Relaxed structures: amorphous Ti61Hf39 oxide

A learned potential made each cell by melting and quenching, and DFT then relaxed it at 0 K.

A cell of the glass, with its volume free (Hf13O66Ti20), relaxed in r2SCAN+rVV10:
99
Lattice="10.4527 0 0 0 10.4527 0 0 0 10.4527" pbc="T T T"
O 3.157 2.75 0.092
O 0.693 4.272 0.096
Ti 6.435 5.357 0.114
O 0.446 1.432 0.163
O 2.066 7.561 0.151
O 6.113 7.137 0.313
O 8.248 4.656 0.556
Hf 3.892 6.883 0.599
O 8.313 0.207 0.747
O 8.759 7.916 0.879
O 0.648 9.45 1.087
O 6.032 9.967 1.218
Ti 9.924 0.624 1.399
O 3.059 10.24 1.398
O 0.189 6.605 1.453
Ti 1.058 4.969 1.792
O 2.958 5.514 1.932
O 6.655 2.243 2.01
O 6.136 5.095 2.066
O 4.403 7.811 2.293
Ti 4.603 9.575 2.292
O 9.073 1.941 2.45
Hf 7.947 3.832 2.366
Ti 7.212 0.661 2.461
O 10.014 4.121 2.498
Ti 1.747 9.889 2.764
O 0.905 0.963 2.948
Hf 9.263 7.609 2.859
O 8.939 9.791 3.035
O 7.091 7.936 3.11
O 1.872 3.6 3.152
O 8.263 5.782 3.203
Ti 6.406 6.405 3.524
O 0.768 8.613 3.615
O 5.575 10.437 3.601
Hf 0.15 2.69 3.799
Hf 3.649 4.485 3.75
O 0.172 6.192 3.901
O 3.217 9.857 3.872
O 5.376 3.431 4.131
O 7.529 1.107 4.347
O 4.651 6.104 4.369
O 8.311 3.563 4.495
O 9.176 7.838 4.923
Hf 8.92 10.047 5.037
Ti 6.709 2.568 5.132
O 2.262 5.995 5.078
Ti 0.852 7.46 5.127
Hf 9.123 5.488 5.19
Ti 4.499 10.213 5.196
O 10.031 1.315 5.331
O 7.067 5.859 5.31
O 5.181 8.452 5.309
O 0.214 3.89 5.51
O 3.094 3.735 5.633
O 5.265 1.402 5.725
Hf 3.775 7.035 6.002
O 2.338 8.492 6.081
O 2.903 0.912 6.151
O 7.417 9.706 6.265
O 10.326 9.312 6.515
Ti 3.931 2.377 6.619
O 0.141 6.439 6.564
O 7.674 1.998 6.796
Ti 1.787 4.835 6.754
Hf 9.637 2.641 6.905
O 5.828 3.788 6.932
Ti 6.373 8.436 6.926
O 8.62 4.606 7.05
Ti 6.713 5.369 7.103
O 5.378 6.669 7.205
O 7.952 7.304 7.226
O 4.652 9.725 7.175
Hf 1.583 10.176 7.292
O 2.774 6.017 7.544
Ti 9.55 7.93 7.695
O 0.624 1.451 7.827
O 2.932 3.385 8.047
O 0.466 4.012 8.058
O 4.854 1.801 8.305
Ti 6.945 2.16 8.583
O 6.225 8.75 8.717
Ti 4.878 10.262 8.839
O 2.845 0.301 8.937
O 8.734 2.746 8.928
O 7.33 5.523 8.925
O 1.054 8.952 8.858
O 10.074 6.611 9.089
O 9.023 8.923 9.119
Hf 9.247 4.74 9.222
O 6.673 0.528 9.274
Hf 1.412 2.663 9.431
Ti 4.315 3.422 9.44
O 6.155 3.33 9.86
O 4.526 5.232 10.014
O 4.08 8.833 9.973
Ti 2.327 9.453 10.211
Ti 0.019 7.83 10.44
Hf 7.343 8.999 10.371

A cell of the glass, with its volume free (Hf13O66Ti20), relaxed in r2SCAN+rVV10:
99
Lattice="10.4147 0 0 0 10.4147 0 0 0 10.4147" pbc="T T T"
Ti 0.97 2.918 0.09
O 9.957 5.556 0.176
O 7.008 7.235 0.224
Ti 1.116 7.563 0.481
O 9.829 8.479 0.631
Ti 6.159 5.7 0.741
O 3.615 0.779 0.792
O 0.164 1.18 1.001
O 6.265 2.015 1.005
Hf 4.428 2.609 1.04
Ti 8.967 4.248 0.974
O 2.52 3.567 1.135
Hf 7.857 8.707 1.185
O 2.703 7.848 1.426
Ti 4.551 8.404 1.441
O 6.043 9.571 1.656
O 0.175 3.542 1.89
O 5.293 4.4 2.059
O 5.291 6.89 2.13
O 0.6 6.717 2.23
Hf 6.778 0.978 2.53
O 8.46 2.507 2.477
O 8.276 5.079 2.54
O 1.6 9.886 2.535
O 8.592 10.323 2.536
Ti 10.134 1.609 2.709
Hf 1.907 4.203 3.017
O 8.253 7.732 2.96
O 4.517 1.554 3.06
O 2.993 6.004 3.112
O 3.986 9.035 3.303
Ti 2.714 0.559 3.443
O 1.575 2.085 3.355
Ti 9.593 6.499 3.434
Ti 4.715 5.47 3.486
Hf 1.95 7.993 3.495
Ti 7.854 3.716 3.967
O 6.718 2.226 4.119
O 3.633 3.926 4.119
O 0.502 5.076 4.188
O 6.714 9.801 4.232
O 10.372 7.98 4.269
O 10.005 0.653 4.378
Hf 8.757 9.344 4.411
Ti 5.307 8.739 4.599
O 5.593 6.9 4.708
O 6.151 4.509 4.768
O 2.028 9.691 4.801
Hf 4.886 2.528 4.985
O 8.615 5.407 4.987
O 9.105 2.992 5.092
O 3.406 1.151 5.282
O 2.633 7.328 5.332
O 8.122 7.781 5.845
Ti 10.214 4.593 5.892
Hf 6.947 6.054 6.035
Ti 9.872 1.447 6.125
O 0.854 3.108 6.204
O 4.814 9.266 6.211
O 8.733 10.272 6.299
Ti 2.609 10.218 6.398
O 5.953 1.625 6.506
O 1.116 0.835 6.881
O 3.995 3.326 6.938
O 0.757 5.805 6.869
O 0.525 8.396 6.87
Ti 2.081 7.213 7
Ti 9.226 8.437 7.343
O 6.673 4.423 7.501
O 5.724 6.707 7.517
O 8.874 2.002 7.613
O 9.251 4.541 7.612
O 3.24 5.952 7.636
Hf 2.121 2.639 7.679
O 3.005 8.893 7.791
O 3.403 1.006 7.863
Ti 5.155 1.869 8.06
Hf 5.276 8.565 8.113
O 7.243 8.9 8.057
Hf 4.742 4.926 8.23
Hf 7.724 0.389 8.415
O 9.162 6.991 8.424
O 9.697 9.991 8.534
Ti 8.013 3.518 8.613
Ti 10.384 5.682 8.749
O 5.465 0.143 8.778
O 6.825 2.172 8.951
O 1.288 3.984 8.986
O 1.381 6.841 9.272
O 1.617 1.545 9.447
O 4.367 3.122 9.413
Hf 3.099 10.288 9.574
O 9.44 3.045 9.998
O 4.369 8.619 10.006
O 4.819 5.7 10.062
O 1.449 9.321 10.119
O 7.393 4.494 10.303
Ti 10.165 10.148 10.255
O 8.171 10.376 10.378

A cell of the glass, with its volume free (Hf13O66Ti20), relaxed in r2SCAN+rVV10:
99
Lattice="10.3499 0 0 0 10.3499 0 0 0 10.3499" pbc="T T T"
O 8.752 6.677 0.206
Ti 3.864 1.551 0.27
O 6.817 4.121 0.305
Hf 9.714 1.361 0.418
Ti 4.934 6.62 0.458
O 0.77 7.815 0.487
Hf 2.393 9.062 0.501
O 7.754 1.159 0.881
O 1.779 5.067 0.858
Ti 0.106 5.969 0.992
O 5.457 2.218 1.171
O 8.856 9.043 1.193
O 0.783 0.028 1.299
O 9.293 4.519 1.295
O 3.878 7.851 1.335
O 3.565 0.194 1.565
O 4.36 4.971 1.632
O 6.434 6.382 1.65
Ti 7.34 8.062 1.783
O 2.733 2.544 1.877
O 6.093 9.384 1.905
O 0.001 2.127 2.165
Hf 6.152 4.299 2.215
O 10.26 6.768 2.589
Hf 6.589 1.087 2.712
O 7.704 2.939 2.734
Hf 2.745 4.412 2.708
Hf 0.072 8.806 2.669
O 2.087 8.928 2.68
Hf 1.87 0.994 2.883
Ti 9.438 3.552 2.949
Hf 4.222 9.068 3.102
O 0.794 4.381 3.231
O 7.875 7.997 3.49
O 5.503 2.611 3.662
O 8.097 0.291 3.803
O 2.312 6.24 3.796
O 0.292 0.12 4.013
O 6.398 5.145 4.107
O 9.036 5.146 4.064
O 5.671 10.184 4.158
O 3.195 0.162 4.273
O 4.704 7.632 4.34
O 3.924 4.428 4.358
Ti 0.498 6.002 4.352
O 1.961 2.259 4.637
O 0.441 7.977 4.556
O 9.648 2.596 4.747
Ti 9.308 0.754 5.091
Ti 5.49 3.674 5.145
Hf 7.082 9.054 5.122
Ti 7.778 5.571 5.306
Hf 3.671 6.311 5.38
Ti 3.267 1.205 5.831
O 1.343 4.779 5.783
Ti 0.767 2.992 5.929
O 7.097 7.14 6.002
O 9.017 9.354 5.95
O 7.286 1.271 6.114
O 7.28 3.968 6.066
O 9.789 6.4 6.052
O 4.721 2.239 6.29
Ti 0.167 8.27 6.334
O 2.126 7.269 6.408
O 4.771 4.957 6.5
O 9.967 1.477 6.895
O 6.237 9.364 6.982
O 3.866 10.277 7.007
O 2.05 2.069 7.119
O 4.589 7.462 7.093
O 1.314 9.647 7.111
O 9.825 3.997 7.153
Ti 5.947 0.713 7.423
Hf 8.223 2.636 7.386
Ti 0.503 5.555 7.487
Ti 3.17 8.497 7.474
Ti 6.527 7.426 8.018
O 0.182 7.401 8.119
Hf 4.41 4.072 8.222
O 2.204 4.769 8.15
Ti 1.159 0.773 8.257
O 6.191 3.12 8.292
O 7.996 8.351 8.345
O 7.454 5.717 8.421
O 7.429 0.978 8.555
O 2.979 8.131 9.173
O 5.115 1.052 9.342
O 10.091 10.313 9.271
O 8.578 2.948 9.434
O 0.007 5.095 9.355
O 4.612 5.577 9.351
O 2.48 0.412 9.549
O 0.724 2.361 9.578
Hf 9.479 8.376 9.582
O 3.324 3.078 9.678
Ti 1.608 3.974 9.698
Ti 8.271 4.917 9.805
O 5.962 7.743 9.773
Ti 6.704 2.163 9.967

A cell of the glass, with its volume free (Hf13O66Ti20), relaxed in r2SCAN+rVV10:
99
Lattice="10.5532 0 0 0 10.5532 0 0 0 10.5532" pbc="T T T"
O 8.773 1.406 0.038
O 3.12 9.312 0.002
O 5.385 3.611 0.245
O 1.087 1.349 0.426
Ti 7.075 2.525 0.402
O 1.387 7.426 0.515
O 5.418 7.993 0.63
O 8.539 3.875 0.842
O 3.503 6.159 0.903
Ti 9.967 7.959 0.92
O 7.977 8.141 0.87
O 9.512 6.17 1.122
Hf 10.139 2.371 1.249
Hf 2.914 0.634 1.368
Ti 4.315 4.509 1.44
Ti 3.532 8.013 1.368
O 2.705 3.787 1.719
O 7.027 1.916 2.026
O 4.651 0.896 2.176
Ti 6.56 7.939 2.19
O 0.063 4.107 2.259
O 2.706 9.379 2.391
Ti 8.968 5.035 2.612
O 10.244 8.401 2.563
O 4.661 7.65 2.898
O 1.951 1.242 3.002
O 9.781 1.626 2.961
O 5.174 4.548 2.976
O 7.436 6.46 2.985
O 6.826 9.457 2.999
Ti 1.661 4.345 3.274
Hf 6.17 0.736 3.37
O 1.546 6.07 3.507
O 8.188 3.797 3.599
O 9.631 5.97 4.246
Hf 2.223 10.369 4.296
O 2.976 3.604 4.441
Hf 0.376 7.722 4.362
Ti 9.119 2.384 4.507
O 2.331 8.254 4.616
O 4.336 9.992 4.649
O 7.968 0.89 4.662
O 0.439 3.716 4.748
Ti 4.104 7.736 4.71
O 5.404 2.018 4.908
Hf 4.929 4.112 4.927
O 0.343 9.787 4.868
Hf 7.709 6.619 5
O 4.035 5.996 5.221
O 6.053 7.791 5.214
O 8.856 8.298 5.337
O 6.503 5.148 5.735
O 2.759 1.14 5.795
O 10.181 1.533 5.919
Hf 9.174 10.294 5.878
Ti 4.612 0.743 5.986
Ti 10.551 5.141 6.012
O 8.339 3.277 6.133
Hf 1.989 3.098 6.192
O 0.341 7.091 6.348
O 1.834 5.194 6.42
O 6.167 10.117 6.529
O 8.832 5.815 6.702
O 3.903 8.02 6.703
O 3.989 3.881 6.804
Ti 5.689 8.277 7.025
O 0.186 3.739 7.227
Hf 3.494 5.981 7.333
Ti 9.258 2.599 7.487
Ti 9.458 7.598 7.471
O 7.505 7.709 7.639
O 8.191 0.888 7.693
O 9.778 9.411 7.653
O 4.773 1.193 7.756
Hf 7.09 5.081 7.776
O 5.426 6.413 7.973
O 2.38 2.56 8.112
O 6.148 3.505 8.204
Ti 6.415 0.239 8.386
O 1.915 10.127 8.433
O 10.493 1.446 8.625
O 2.24 7.051 8.709
O 5.496 9.14 8.726
O 8.698 3.926 8.758
Hf 4.39 2.923 8.894
O 9.782 6.957 9.145
Ti 1.758 1.258 9.152
O 3.341 4.803 9.183
Ti 9.343 0.09 9.303
Ti 1.723 8.707 9.519
O 7.734 9.748 9.454
O 7.457 5.931 9.687
Hf 6.859 7.899 9.723
O 6.198 1.403 9.802
Ti 9.253 5.221 10.015
O 3.408 1.562 10.134
O 0.564 4.733 10.084
Ti 2.046 5.761 10.137
O 10.501 9.408 10.223
